Relaxed structures from a DFT study of Zr(NEtMe)4 adsorbed on bare Ir(111)

They can include metastable forms and reference structures, such as a clean host or a free molecule. Learned potentials proposed many of the starting structures, and made any amorphous part.

A slab (C12H32Ir100N4Zr), relaxed in r2SCAN+rVV10 with the first 50 atoms held:
149
Lattice="13.5546 0 0 -6.7773 11.7386 0 0 0 31" pbc="T T F"
Ir 0 1.565 5
Ir 2.711 1.565 5
Ir 5.422 1.565 5
Ir 8.133 1.565 5
Ir 10.844 1.565 5
Ir -1.355 3.913 5
Ir 1.355 3.913 5
Ir 4.066 3.913 5
Ir 6.777 3.913 5
Ir 9.488 3.913 5
Ir -2.711 6.261 5
Ir 0 6.261 5
Ir 2.711 6.261 5
Ir 5.422 6.261 5
Ir 8.133 6.261 5
Ir -4.066 8.608 5
Ir -1.355 8.608 5
Ir 1.355 8.608 5
Ir 4.066 8.608 5
Ir 6.777 8.608 5
Ir -5.422 10.956 5
Ir -2.711 10.956 5
Ir 0 10.956 5
Ir 2.711 10.956 5
Ir 5.422 10.956 5
Ir 1.355 0.783 7.213
Ir 4.066 0.783 7.213
Ir 6.777 0.783 7.213
Ir 9.488 0.783 7.213
Ir 12.199 0.783 7.213
Ir 0 3.13 7.213
Ir 2.711 3.13 7.213
Ir 5.422 3.13 7.213
Ir 8.133 3.13 7.213
Ir 10.844 3.13 7.213
Ir -1.355 5.478 7.213
Ir 1.355 5.478 7.213
Ir 4.066 5.478 7.213
Ir 6.777 5.478 7.213
Ir 9.488 5.478 7.213
Ir -2.711 7.826 7.213
Ir 0 7.826 7.213
Ir 2.711 7.826 7.213
Ir 5.422 7.826 7.213
Ir 8.133 7.826 7.213
Ir -4.066 10.174 7.213
Ir -1.355 10.174 7.213
Ir 1.355 10.174 7.213
Ir 4.066 10.174 7.213
Ir 6.777 10.174 7.213
Ir 0 0.006 9.393
Ir 2.708 0.004 9.394
Ir 5.421 0 9.389
Ir 8.132 0 9.389
Ir 10.843 0.002 9.39
Ir -1.351 2.347 9.375
Ir 6.778 2.348 9.387
Ir 1.352 2.367 9.414
Ir 4.06 2.35 9.394
Ir 9.491 2.352 9.386
Ir -2.706 4.708 9.409
Ir 0.002 4.696 9.427
Ir 2.692 4.687 9.417
Ir 5.418 4.696 9.391
Ir 8.137 4.697 9.39
Ir -4.046 7.032 9.421
Ir -1.366 7.033 9.41
Ir 1.358 7.04 9.378
Ir 4.062 7.041 9.389
Ir 6.785 7.043 9.394
Ir -5.42 9.385 9.389
Ir -2.71 9.388 9.39
Ir -0.002 9.387 9.386
Ir 2.71 9.39 9.389
Ir 5.422 9.391 9.383
Ir -0.021 1.546 11.551
Ir 2.722 1.555 11.565
Ir 5.43 1.562 11.564
Ir 8.13 1.561 11.565
Ir 10.836 1.558 11.559
Ir -1.366 3.893 11.591
Ir 4.085 3.909 11.56
Ir 6.771 3.908 11.563
Ir 9.483 3.886 11.555
Ir 0.014 6.29 11.58
Ir 2.719 6.283 11.552
Ir 5.422 6.264 11.565
Ir 8.111 6.262 11.562
Ir -4.075 8.63 11.559
Ir -1.341 8.624 11.559
Ir 1.356 8.62 11.561
Ir 4.069 8.612 11.565
Ir 6.771 8.613 11.565
Ir 5.42 10.95 11.566
Ir -5.425 10.95 11.565
Ir -2.71 10.961 11.565
Ir 0.002 10.958 11.565
Ir 2.712 10.955 11.564
Ir 1.356 3.915 11.745
Ir -2.718 6.263 11.736
H 2.203 1.934 13.826
H 8.648 6.061 13.808
H 11.494 2.299 13.883
N 1.357 3.87 13.871
N -2.799 6.246 13.862
H 0.452 1.985 14.017
H 9.545 4.547 13.952
H 2.644 5.543 13.996
H 1.628 7.273 13.989
H -3.671 8.179 14.044
H -1.889 8.138 14.063
H 3.453 3.988 14.209
Zr -0.755 5.016 14.163
C 1.377 2.475 14.348
C 9.521 5.583 14.317
C 2.53 4.551 14.43
C -2.787 7.611 14.392
H 9.734 1.05 15.007
C 11.47 2.307 14.982
C 1.196 7.466 14.971
H 0.859 8.51 14.957
H 9.345 2.764 15.072
N 0.108 6.549 15.237
H 12.126 1.48 15.304
C 10.045 2.007 15.431
N -1.515 3.572 15.451
H 2.432 4.66 15.515
H -2.805 7.599 15.484
H 1.996 7.378 15.722
C 1.577 2.285 15.845
C 9.251 5.598 15.814
H 8.416 4.926 16.019
H 1.312 1.259 16.105
H 2.615 2.445 16.138
H 8.975 6.588 16.175
H -1.175 8.774 16.287
H 0.945 2.958 16.421
H 10.114 5.238 16.374
H 9.959 1.941 16.517
H -1.402 6.217 16.648
C -0.437 6.735 16.585
C -1.425 3.56 16.904
C -0.637 8.185 17.029
H 0.318 8.676 17.217
H -1.08 2.579 17.256
H -0.718 4.302 17.274
H 0.221 6.251 17.326
H 11.164 3.75 17.391
H -1.207 8.2 17.96

A slab (C12H32Ir100N4Zr), relaxed in r2SCAN+rVV10 with the first 50 atoms held:
149
Lattice="13.5546 0 0 -6.7773 11.7386 0 0 0 31" pbc="T T F"
Ir 0 1.565 5
Ir 2.711 1.565 5
Ir 5.422 1.565 5
Ir 8.133 1.565 5
Ir 10.844 1.565 5
Ir -1.355 3.913 5
Ir 1.355 3.913 5
Ir 4.066 3.913 5
Ir 6.777 3.913 5
Ir 9.488 3.913 5
Ir -2.711 6.261 5
Ir 0 6.261 5
Ir 2.711 6.261 5
Ir 5.422 6.261 5
Ir 8.133 6.261 5
Ir -4.066 8.608 5
Ir -1.355 8.608 5
Ir 1.355 8.608 5
Ir 4.066 8.608 5
Ir 6.777 8.608 5
Ir -5.422 10.956 5
Ir -2.711 10.956 5
Ir 0 10.956 5
Ir 2.711 10.956 5
Ir 5.422 10.956 5
Ir 1.355 0.783 7.213
Ir 4.066 0.783 7.213
Ir 6.777 0.783 7.213
Ir 9.488 0.783 7.213
Ir 12.199 0.783 7.213
Ir 0 3.13 7.213
Ir 2.711 3.13 7.213
Ir 5.422 3.13 7.213
Ir 8.133 3.13 7.213
Ir 10.844 3.13 7.213
Ir -1.355 5.478 7.213
Ir 1.355 5.478 7.213
Ir 4.066 5.478 7.213
Ir 6.777 5.478 7.213
Ir 9.488 5.478 7.213
Ir -2.711 7.826 7.213
Ir 0 7.826 7.213
Ir 2.711 7.826 7.213
Ir 5.422 7.826 7.213
Ir 8.133 7.826 7.213
Ir -4.066 10.174 7.213
Ir -1.355 10.174 7.213
Ir 1.355 10.174 7.213
Ir 4.066 10.174 7.213
Ir 6.777 10.174 7.213
Ir 5.415 0 9.384
Ir 8.132 0.003 9.383
Ir 10.852 0 9.383
Ir -1.344 2.341 9.398
Ir 4.058 2.344 9.395
Ir 6.774 2.347 9.384
Ir 9.492 2.348 9.382
Ir -2.707 4.693 9.385
Ir 0.004 4.688 9.384
Ir 2.707 4.688 9.381
Ir 5.419 4.695 9.381
Ir 8.132 4.696 9.372
Ir -4.067 7.046 9.384
Ir -1.357 7.042 9.383
Ir 1.356 7.043 9.383
Ir 4.068 7.043 9.383
Ir 6.777 7.046 9.381
Ir -5.422 9.402 9.398
Ir -2.713 9.397 9.382
Ir 0 9.39 9.381
Ir 2.711 9.391 9.384
Ir 5.427 9.398 9.381
Ir 0.024 0.011 9.47
Ir 2.691 0.013 9.46
Ir 1.36 2.323 9.47
Ir 5.453 1.571 11.536
Ir 10.811 1.56 11.536
Ir -1.371 3.943 11.539
Ir 4.08 3.943 11.543
Ir -4.051 8.58 11.541
Ir 6.759 8.576 11.541
Ir 8.134 1.569 11.559
Ir 1.365 3.948 11.561
Ir 6.79 3.921 11.556
Ir 9.475 3.919 11.557
Ir 8.134 6.246 11.557
Ir -2.714 6.259 11.56
Ir 0.005 6.272 11.557
Ir 2.711 6.272 11.56
Ir 5.422 6.259 11.559
Ir -1.344 8.604 11.557
Ir 1.355 8.609 11.559
Ir 4.057 8.602 11.559
Ir -2.687 10.938 11.55
Ir 0.011 10.946 11.556
Ir 2.704 10.948 11.559
Ir 5.391 10.937 11.56
Ir -0.067 1.604 11.792
Ir 2.772 1.603 11.832
Ir -5.428 10.871 11.805
H -1.294 3.823 13.736
H 5.365 1.689 13.779
H -4.084 8.754 13.834
H 4.538 0.143 13.886
H 10.961 1.701 13.894
N -0.477 1.885 13.933
H 4.113 3.758 13.909
H 6.985 8.599 13.905
N 3.273 1.807 13.99
H 0.433 3.767 14.026
N -5.42 10.384 13.97
H 11.829 0.182 14.114
H 6.041 10.078 14.106
H -3.332 10.306 14.105
Zr 1.38 0.794 14.204
H 2.382 3.714 14.245
C 4.552 1.145 14.318
C -0.506 3.303 14.337
C 11.841 1.238 14.383
C 3.321 3.2 14.445
C 6.974 9.593 14.393
C -4.186 9.699 14.413
H 11.714 1.345 15.463
H 3.543 3.257 15.513
H 6.985 9.43 15.473
H 5.887 0.499 15.831
C 4.94 1.039 15.783
C -0.775 3.59 15.806
C -4.088 9.378 15.898
H -0.586 4.65 15.982
H 6.413 11.481 16.027
H -1.808 3.39 16.09
H -3.068 9.05 16.105
H -4.758 8.573 16.199
H 4.195 0.472 16.341
N 1.381 0.906 16.319
H 5.088 2.006 16.265
H -0.11 3.009 16.445
H -4.295 10.263 16.503
C 0.238 0.17 16.834
H 2.844 2.225 16.977
H -0.436 0.819 17.418
C 2.024 1.642 17.392
H -6.255 11.065 17.478
H 1.314 2.371 17.822
H 3.241 0.016 18.193
C 2.556 0.791 18.546
H 1.752 0.303 19.097
H 3.098 1.424 19.251

A slab (C12H32Ir100N4Zr), relaxed in r2SCAN+rVV10 with the first 50 atoms held:
149
Lattice="13.5546 0 0 -6.7773 11.7386 0 0 0 31" pbc="T T F"
Ir 0 1.565 5
Ir 2.711 1.565 5
Ir 5.422 1.565 5
Ir 8.133 1.565 5
Ir 10.844 1.565 5
Ir -1.355 3.913 5
Ir 1.355 3.913 5
Ir 4.066 3.913 5
Ir 6.777 3.913 5
Ir 9.488 3.913 5
Ir -2.711 6.261 5
Ir 0 6.261 5
Ir 2.711 6.261 5
Ir 5.422 6.261 5
Ir 8.133 6.261 5
Ir -4.066 8.608 5
Ir -1.355 8.608 5
Ir 1.355 8.608 5
Ir 4.066 8.608 5
Ir 6.777 8.608 5
Ir -5.422 10.956 5
Ir -2.711 10.956 5
Ir 0 10.956 5
Ir 2.711 10.956 5
Ir 5.422 10.956 5
Ir 1.355 0.783 7.213
Ir 4.066 0.783 7.213
Ir 6.777 0.783 7.213
Ir 9.488 0.783 7.213
Ir 12.199 0.783 7.213
Ir 0 3.13 7.213
Ir 2.711 3.13 7.213
Ir 5.422 3.13 7.213
Ir 8.133 3.13 7.213
Ir 10.844 3.13 7.213
Ir -1.355 5.478 7.213
Ir 1.355 5.478 7.213
Ir 4.066 5.478 7.213
Ir 6.777 5.478 7.213
Ir 9.488 5.478 7.213
Ir -2.711 7.826 7.213
Ir 0 7.826 7.213
Ir 2.711 7.826 7.213
Ir 5.422 7.826 7.213
Ir 8.133 7.826 7.213
Ir -4.066 10.174 7.213
Ir -1.355 10.174 7.213
Ir 1.355 10.174 7.213
Ir 4.066 10.174 7.213
Ir 6.777 10.174 7.213
Ir 2.708 0 9.389
Ir 1.353 2.345 9.384
Ir 4.062 2.345 9.38
Ir 6.778 2.345 9.387
Ir 9.491 2.343 9.384
Ir 12.2 2.344 9.386
Ir -2.711 4.696 9.385
Ir 0.002 4.696 9.386
Ir 2.709 4.697 9.387
Ir 5.42 4.698 9.387
Ir 8.13 4.695 9.384
Ir -4.065 7.044 9.385
Ir -1.355 7.044 9.386
Ir 1.361 7.05 9.387
Ir 6.775 7.049 9.382
Ir 4.065 7.055 9.398
Ir -5.424 9.393 9.392
Ir -2.712 9.394 9.388
Ir 0.007 9.392 9.388
Ir 5.403 9.391 9.427
Ir -1.355 11.737 9.389
Ir 1.366 11.73 9.404
Ir 4.057 11.723 9.426
Ir 6.773 11.732 9.396
Ir 2.729 9.4 9.468
Ir 8.114 1.592 11.541
Ir 2.694 6.233 11.548
Ir 5.435 6.232 11.542
Ir -0.027 10.949 11.55
Ir 0.003 1.581 11.565
Ir 2.718 1.572 11.561
Ir 5.411 1.57 11.562
Ir 10.857 1.592 11.555
Ir -1.354 3.921 11.561
Ir 1.353 3.908 11.563
Ir 4.066 3.899 11.562
Ir 6.776 3.91 11.561
Ir 9.491 3.928 11.557
Ir -2.71 6.261 11.562
Ir -0.007 6.259 11.563
Ir 8.145 6.256 11.557
Ir -4.059 8.601 11.561
Ir -1.357 8.603 11.564
Ir 1.329 8.595 11.565
Ir 6.8 8.603 11.552
Ir -5.415 10.955 11.579
Ir -2.71 10.957 11.566
Ir 5.428 10.969 11.6
Ir 4.08 8.546 11.8
Ir 2.676 11.008 11.795
H -5.631 10.916 13.484
H 5.516 6.489 13.708
H 8.306 1.482 13.811
H -0.138 1.477 13.872
H 10.055 1.498 13.91
H 3.007 6.339 13.929
N 4.172 8.11 13.942
N 2.436 11.318 13.934
H 0.329 11.122 14.031
H 2.083 7.827 14.144
H 6.264 8.031 14.053
H 1.211 9.608 14.189
C 9.17 1.003 14.329
C 5.408 7.406 14.341
Zr 4.34 10.27 14.256
C 3.018 7.337 14.409
C 1.234 10.661 14.465
H 7.446 9.648 14.619
C -6.08 10.74 14.557
N 6.169 11.278 14.581
C 12.9 0.97 14.724
H 11.871 1.336 14.718
H 1.968 0.624 15.237
H -4.111 10.754 15.377
H 3.06 7.183 15.489
C -5.034 11.326 15.489
H -0.172 1.319 15.644
H 1.184 10.761 15.55
C 9.065 1.296 15.819
C 5.514 6.982 15.798
H 9.217 2.367 15.963
H 4.882 6.123 16.022
H 6.547 6.691 15.992
H 8.084 1.047 16.225
H 2.363 9.017 16.278
H 9.825 0.754 16.385
N 4.126 10.181 16.356
H 5.255 7.803 16.466
H -5.357 11.274 16.532
H 5.514 11.644 16.917
C 3.032 9.479 17.002
H 6.659 9.495 17.355
C 4.953 10.829 17.372
H 2.426 10.164 17.616
H 3.381 8.677 17.67
C 5.941 9.898 18.072
H 4.297 11.284 18.131
H 5.439 9.059 18.558
H 6.495 10.441 18.84

A slab (C12H32Ir100N4Zr), relaxed in r2SCAN+rVV10 with the first 50 atoms held:
149
Lattice="13.5546 0 0 -6.7773 11.7386 0 0 0 31" pbc="T T F"
Ir 0 1.565 5
Ir 2.711 1.565 5
Ir 5.422 1.565 5
Ir 8.133 1.565 5
Ir 10.844 1.565 5
Ir -1.355 3.913 5
Ir 1.355 3.913 5
Ir 4.066 3.913 5
Ir 6.777 3.913 5
Ir 9.488 3.913 5
Ir -2.711 6.261 5
Ir 0 6.261 5
Ir 2.711 6.261 5
Ir 5.422 6.261 5
Ir 8.133 6.261 5
Ir -4.066 8.608 5
Ir -1.355 8.608 5
Ir 1.355 8.608 5
Ir 4.066 8.608 5
Ir 6.777 8.608 5
Ir -5.422 10.956 5
Ir -2.711 10.956 5
Ir 0 10.956 5
Ir 2.711 10.956 5
Ir 5.422 10.956 5
Ir 1.355 0.783 7.213
Ir 4.066 0.783 7.213
Ir 6.777 0.783 7.213
Ir 9.488 0.783 7.213
Ir 12.199 0.783 7.213
Ir 0 3.13 7.213
Ir 2.711 3.13 7.213
Ir 5.422 3.13 7.213
Ir 8.133 3.13 7.213
Ir 10.844 3.13 7.213
Ir -1.355 5.478 7.213
Ir 1.355 5.478 7.213
Ir 4.066 5.478 7.213
Ir 6.777 5.478 7.213
Ir 9.488 5.478 7.213
Ir -2.711 7.826 7.213
Ir 0 7.826 7.213
Ir 2.711 7.826 7.213
Ir 5.422 7.826 7.213
Ir 8.133 7.826 7.213
Ir -4.066 10.174 7.213
Ir -1.355 10.174 7.213
Ir 1.355 10.174 7.213
Ir 4.066 10.174 7.213
Ir 6.777 10.174 7.213
Ir -0.002 0.002 9.382
Ir 5.436 0.001 9.419
Ir 8.126 0.01 9.417
Ir 10.835 -0.001 9.39
Ir 1.359 2.35 9.382
Ir 4.083 2.338 9.416
Ir 9.479 2.342 9.394
Ir -1.356 2.35 9.384
Ir -2.709 4.698 9.377
Ir -0.001 4.704 9.381
Ir 2.713 4.695 9.387
Ir 5.423 4.688 9.39
Ir 8.131 4.688 9.381
Ir -4.063 7.043 9.384
Ir 4.063 7.043 9.386
Ir 6.776 7.043 9.386
Ir -1.356 7.075 9.425
Ir 1.352 7.051 9.396
Ir -5.419 9.392 9.391
Ir -2.699 9.391 9.397
Ir -0.009 9.376 9.393
Ir 2.704 9.394 9.388
Ir 5.419 9.391 9.385
Ir -4.059 11.735 9.387
Ir 6.78 2.323 9.466
Ir 2.683 1.559 11.548
Ir 10.877 1.571 11.539
Ir 9.507 3.943 11.546
Ir -4.094 8.608 11.548
Ir -2.733 10.948 11.545
Ir 0.003 1.568 11.561
Ir -1.346 3.915 11.561
Ir 1.346 3.915 11.562
Ir 4.056 3.94 11.556
Ir 6.77 3.949 11.56
Ir -2.726 6.238 11.55
Ir 0.013 6.239 11.558
Ir 2.713 6.26 11.565
Ir 5.419 6.267 11.565
Ir 8.123 6.264 11.561
Ir 1.366 8.61 11.559
Ir 4.064 8.609 11.563
Ir 6.772 8.609 11.562
Ir 0.008 10.933 11.604
Ir 2.73 10.94 11.568
Ir -5.437 10.956 11.562
Ir 5.431 10.952 11.559
Ir 5.351 1.583 11.756
Ir 8.206 1.602 11.778
Ir -1.368 8.579 11.78
N -1.487 8.483 13.755
H -3.552 8.705 13.801
N 8.538 1.769 13.931
Zr 6.935 0.307 13.964
N 5.122 1.508 13.971
H 10.664 1.769 14.042
H 7.508 3.585 14.026
H 9.248 3.749 13.987
H 9.92 0.164 14.069
H 3.12 0.764 14.083
H 3.875 3.188 14.147
H 0.565 8.26 14.065
H -2.416 11.257 14.079
H 5.589 3.528 14.19
H -0.373 6.776 14.306
H -2.99 7.102 14.265
C 9.801 1.19 14.417
C 8.426 3.152 14.43
C -2.766 8.182 14.376
C 4.129 0.531 14.453
C -0.38 7.875 14.452
C 4.835 2.833 14.557
H 2.376 9.716 14.603
H 4.106 0.501 15.547
H 9.822 1.191 15.511
H -0.429 8.081 15.526
N 0.84 10.837 15.484
C 1.977 9.947 15.595
C -2.895 8.595 15.838
C 8.457 3.299 15.945
H -2.597 9.636 15.977
C 4.778 2.871 16.08
H -3.94 8.497 16.137
H 1.699 8.996 16.071
H 8.147 4.313 16.203
H 2.793 10.384 16.186
H 7.768 2.603 16.428
H 9.451 3.139 16.363
H 4.796 3.913 16.404
H 3.868 2.421 16.479
H 5.636 2.368 16.534
H -2.298 7.973 16.507
H -0.775 11.649 16.521
C 0.078 10.971 16.711
H -0.377 10.005 16.988
H 8.132 0.715 17.653
C 0.863 11.511 17.904
H 1.632 10.803 18.217
H 0.2 11.681 18.754

The free adsorbate (C12H32N4Zr), relaxed in r2SCAN+rVV10:
49
C12H32N4Zr
Zr 0.23 -0.028 -0.058
C -3.606 1.136 -0.785
C -2.469 0.491 -1.576
N -1.149 0.985 -1.229
C -0.876 2.302 -1.765
H -3.468 0.958 0.283
H -3.644 2.214 -0.947
H -4.572 0.721 -1.082
H -2.648 0.632 -2.654
H -2.497 -0.592 -1.406
H 0.139 2.617 -1.503
H -0.953 2.313 -2.864
H -1.558 3.076 -1.384
C 0.029 3.41 1.883
C 0.298 1.918 2.063
N 1.222 1.338 1.102
C 2.573 1.838 1.189
H -0.352 3.609 0.88
H 0.937 3.996 2.028
H -0.709 3.757 2.609
H 0.652 1.732 3.092
H -0.666 1.384 1.986
H 2.656 2.899 0.918
H 3.216 1.275 0.511
H 2.978 1.731 2.207
C -2.714 -2.77 0.585
C -1.219 -2.568 0.351
N -0.624 -1.488 1.118
C -0.617 -1.713 2.545
H -3.26 -1.842 0.409
H -2.912 -3.089 1.609
H -3.109 -3.538 -0.083
H -0.691 -3.516 0.556
H -1.05 -2.367 -0.72
H -0.044 -0.93 3.045
H -0.151 -2.678 2.797
H -1.624 -1.714 2.984
C 3.774 -2.058 -0.775
C 2.27 -2.151 -1.021
N 1.633 -0.876 -1.306
C 1.99 -0.33 -2.599
H 4.187 -3.042 -0.54
H 3.982 -1.388 0.061
H 4.302 -1.681 -1.652
H 1.795 -2.584 -0.133
H 2.084 -2.857 -1.849
H 1.79 -1.048 -3.41
H 3.049 -0.048 -2.666
H 1.401 0.567 -2.806

A slab (C12H32Ir100N4Zr), relaxed in rev-vdW-DF2 with the first 50 atoms held:
149
Lattice="13.6427 0 0 -6.8213 11.8149 0 0 0 31.2015" pbc="T T F"
Ir 0 1.575 5.032
Ir 2.729 1.575 5.032
Ir 5.457 1.575 5.032
Ir 8.186 1.575 5.032
Ir 10.914 1.575 5.032
Ir -1.364 3.938 5.032
Ir 1.364 3.938 5.032
Ir 4.092 3.938 5.032
Ir 6.821 3.938 5.032
Ir 9.55 3.938 5.032
Ir -2.729 6.302 5.032
Ir 0 6.302 5.032
Ir 2.729 6.302 5.032
Ir 5.457 6.302 5.032
Ir 8.186 6.302 5.032
Ir -4.092 8.664 5.032
Ir -1.364 8.664 5.032
Ir 1.364 8.664 5.032
Ir 4.092 8.664 5.032
Ir 6.821 8.664 5.032
Ir -5.457 11.027 5.032
Ir -2.729 11.027 5.032
Ir 0 11.027 5.032
Ir 2.729 11.027 5.032
Ir 5.457 11.027 5.032
Ir 1.364 0.788 7.26
Ir 4.092 0.788 7.26
Ir 6.821 0.788 7.26
Ir 9.55 0.788 7.26
Ir 12.278 0.788 7.26
Ir 0 3.15 7.26
Ir 2.729 3.15 7.26
Ir 5.457 3.15 7.26
Ir 8.186 3.15 7.26
Ir 10.914 3.15 7.26
Ir -1.364 5.514 7.26
Ir 1.364 5.514 7.26
Ir 4.092 5.514 7.26
Ir 6.821 5.514 7.26
Ir 9.55 5.514 7.26
Ir -2.729 7.877 7.26
Ir 0 7.877 7.26
Ir 2.729 7.877 7.26
Ir 5.457 7.877 7.26
Ir 8.186 7.877 7.26
Ir -4.092 10.24 7.26
Ir -1.364 10.24 7.26
Ir 1.364 10.24 7.26
Ir 4.092 10.24 7.26
Ir 6.821 10.24 7.26
Ir 5.456 0 9.449
Ir 8.185 0 9.449
Ir 10.914 0.001 9.449
Ir -1.36 2.363 9.436
Ir 6.821 2.363 9.448
Ir 9.552 2.367 9.445
Ir 1.365 7.086 9.44
Ir 4.089 7.087 9.449
Ir -0.003 9.448 9.446
Ir 8.187 9.447 9.449
Ir 2.728 9.451 9.448
Ir 5.458 9.452 9.444
Ir 0 0.006 9.452
Ir 2.726 0.004 9.454
Ir 1.361 2.384 9.476
Ir 4.087 2.365 9.453
Ir -2.724 4.74 9.471
Ir 0.003 4.726 9.486
Ir 2.708 4.717 9.479
Ir 5.453 4.727 9.45
Ir 8.189 4.728 9.451
Ir -4.071 7.077 9.483
Ir -1.375 7.078 9.471
Ir 6.828 7.089 9.453
Ir -2.728 9.449 9.45
Ir -0.023 1.556 11.626
Ir 2.74 1.565 11.64
Ir 5.464 1.572 11.639
Ir 8.183 1.572 11.64
Ir 10.906 1.569 11.633
Ir 4.112 3.934 11.634
Ir 6.814 3.934 11.639
Ir 9.544 3.912 11.63
Ir 2.736 6.325 11.627
Ir 5.457 6.305 11.64
Ir 8.163 6.303 11.637
Ir -4.103 8.686 11.634
Ir -1.35 8.681 11.634
Ir 1.365 8.677 11.634
Ir 4.095 8.668 11.64
Ir 6.815 8.669 11.641
Ir -5.461 11.022 11.64
Ir -2.729 11.033 11.64
Ir 0.001 11.029 11.641
Ir 2.729 11.027 11.639
Ir 5.455 11.022 11.641
Ir -1.374 3.92 11.667
Ir 0.012 6.329 11.657
Ir 1.364 3.942 11.82
Ir -2.735 6.302 11.815
H 2.223 1.958 13.892
H 8.72 6.107 13.908
H 11.511 2.339 13.958
N 1.368 3.899 13.962
N -2.805 6.283 13.956
H 0.464 2.003 14.117
H 9.615 4.58 14.055
H 2.641 5.596 14.078
H 1.579 7.326 14.066
H -3.667 8.233 14.137
H -1.873 8.179 14.146
H 3.474 4.039 14.294
Zr -0.761 5.038 14.255
C 1.399 2.498 14.437
C 9.598 5.624 14.422
C 2.539 4.596 14.519
C -2.779 7.655 14.485
H 9.775 1.071 15.125
C 11.523 2.327 15.065
C 1.172 7.503 15.071
H 0.827 8.553 15.084
H 9.394 2.798 15.233
H 12.187 1.482 15.351
N 0.094 6.571 15.354
N -1.519 3.581 15.539
C 10.107 2.027 15.558
H 2.442 4.707 15.613
H -2.791 7.645 15.586
H 2 7.407 15.803
C 1.635 2.294 15.932
C 9.331 5.647 15.924
H 8.481 4.981 16.134
H 1.392 1.251 16.184
H 2.685 2.467 16.208
H 9.064 6.649 16.286
H 1.002 2.951 16.541
H 10.195 5.277 16.493
H -1.203 8.778 16.492
H 10.055 1.941 16.653
C -0.42 6.735 16.723
H -1.387 6.206 16.804
C -1.397 3.552 16.995
C -0.619 8.178 17.203
H -1.067 2.551 17.332
H -0.66 4.278 17.36
H 0.267 6.238 17.443
H 0.341 8.685 17.363
H 11.287 3.761 17.508
H -1.153 8.165 18.164

A slab (C12H32Ir100N4Zr), relaxed in vdW-DF2 with the first 50 atoms held:
149
Lattice="14.0913 0 0 -7.0457 12.2034 0 0 0 32.2276" pbc="T T F"
Ir 0 1.627 5.198
Ir 2.818 1.627 5.198
Ir 5.637 1.627 5.198
Ir 8.455 1.627 5.198
Ir 11.273 1.627 5.198
Ir -1.409 4.068 5.198
Ir 1.409 4.068 5.198
Ir 4.227 4.068 5.198
Ir 7.045 4.068 5.198
Ir 9.864 4.068 5.198
Ir -2.818 6.509 5.198
Ir 0 6.509 5.198
Ir 2.818 6.509 5.198
Ir 5.637 6.509 5.198
Ir 8.455 6.509 5.198
Ir -4.227 8.949 5.198
Ir -1.409 8.949 5.198
Ir 1.409 8.949 5.198
Ir 4.227 8.949 5.198
Ir 7.045 8.949 5.198
Ir -5.637 11.39 5.198
Ir -2.818 11.39 5.198
Ir 0 11.39 5.198
Ir 2.818 11.39 5.198
Ir 5.637 11.39 5.198
Ir 1.409 0.814 7.499
Ir 4.227 0.814 7.499
Ir 7.045 0.814 7.499
Ir 9.864 0.814 7.499
Ir 12.682 0.814 7.499
Ir 0 3.254 7.499
Ir 2.818 3.254 7.499
Ir 5.637 3.254 7.499
Ir 8.455 3.254 7.499
Ir 11.273 3.254 7.499
Ir -1.409 5.695 7.499
Ir 1.409 5.695 7.499
Ir 4.227 5.695 7.499
Ir 7.045 5.695 7.499
Ir 9.864 5.695 7.499
Ir -2.818 8.136 7.499
Ir 0 8.136 7.499
Ir 2.818 8.136 7.499
Ir 5.637 8.136 7.499
Ir 8.455 8.136 7.499
Ir -4.227 10.577 7.499
Ir -1.409 10.577 7.499
Ir 1.409 10.577 7.499
Ir 4.227 10.577 7.499
Ir 7.045 10.577 7.499
Ir -1.406 2.447 9.743
Ir 7.044 2.443 9.75
Ir 9.866 2.448 9.747
Ir 1.405 7.317 9.745
Ir -0.005 9.758 9.748
Ir 5.634 9.765 9.747
Ir -0.003 0.01 9.755
Ir 2.812 0.005 9.754
Ir 5.633 0.001 9.751
Ir 8.452 0.002 9.752
Ir 11.271 0.004 9.752
Ir 4.217 2.447 9.753
Ir 1.402 2.469 9.785
Ir -2.812 4.9 9.784
Ir 0 4.882 9.8
Ir 2.79 4.872 9.787
Ir 5.629 4.885 9.753
Ir 8.459 4.886 9.753
Ir -4.202 7.308 9.794
Ir -1.424 7.307 9.782
Ir 4.22 7.321 9.752
Ir 7.049 7.325 9.753
Ir -2.819 9.758 9.753
Ir 2.814 9.763 9.751
Ir 8.453 9.759 9.75
Ir -0.028 1.609 12.004
Ir 2.834 1.618 12.01
Ir 5.642 1.625 12.018
Ir 8.452 1.626 12.02
Ir 11.263 1.623 12.01
Ir 9.854 4.041 12.009
Ir 4.247 4.06 12.009
Ir 7.037 4.067 12.021
Ir 2.824 6.537 12.003
Ir 5.636 6.514 12.02
Ir 8.425 6.512 12.008
Ir -4.243 8.976 12.008
Ir -1.392 8.972 12.01
Ir 1.408 8.964 12.013
Ir 4.228 8.954 12.021
Ir 7.036 8.956 12.02
Ir -5.641 11.386 12.021
Ir -2.822 11.398 12.021
Ir 0 11.393 12.021
Ir 2.817 11.392 12.018
Ir 5.633 11.387 12.023
Ir -1.417 4.056 12.073
Ir 0.008 6.533 12.056
Ir 1.408 4.068 12.277
Ir -2.834 6.516 12.263
H 2.208 2.089 14.503
H 11.916 2.508 14.524
N 1.388 4.06 14.501
H 9.104 6.34 14.508
N -2.859 6.511 14.488
H 2.737 5.716 14.586
H 1.589 7.427 14.623
H -1.938 8.429 14.641
H 0.466 2.166 14.717
H 9.98 4.822 14.655
H -3.714 8.474 14.7
Zr -0.769 5.256 14.785
H 3.505 4.154 14.87
C 1.402 2.64 15.015
C 9.97 5.86 14.993
C -2.822 7.911 15.011
C 2.599 4.746 15.054
C 11.921 2.513 15.616
C 1.199 7.675 15.605
H 0.89 8.726 15.564
H 10.157 1.27 15.695
H 9.786 2.992 15.778
H 12.573 1.681 15.928
N 0.074 6.785 15.954
C 10.488 2.225 16.112
N -1.559 3.791 16.077
H 2.488 4.897 16.133
H -2.789 7.905 16.101
H 2.019 7.588 16.335
C 1.625 2.474 16.533
C 9.738 5.909 16.517
H 1.343 1.456 16.813
H 2.673 2.613 16.804
H 8.907 5.24 16.757
H 9.465 6.908 16.859
H -1.168 9.083 17.03
H 1.024 3.167 17.119
H 10.61 5.571 17.075
H 10.435 2.156 17.2
C -0.404 7.04 17.344
H -1.367 6.542 17.478
C -1.436 3.788 17.554
C -0.568 8.525 17.749
H 0.395 9.025 17.849
H -1.091 2.807 17.904
H -0.715 4.528 17.896
H 11.7 3.993 18.052
H 0.295 6.575 18.059
H -1.068 8.57 18.721
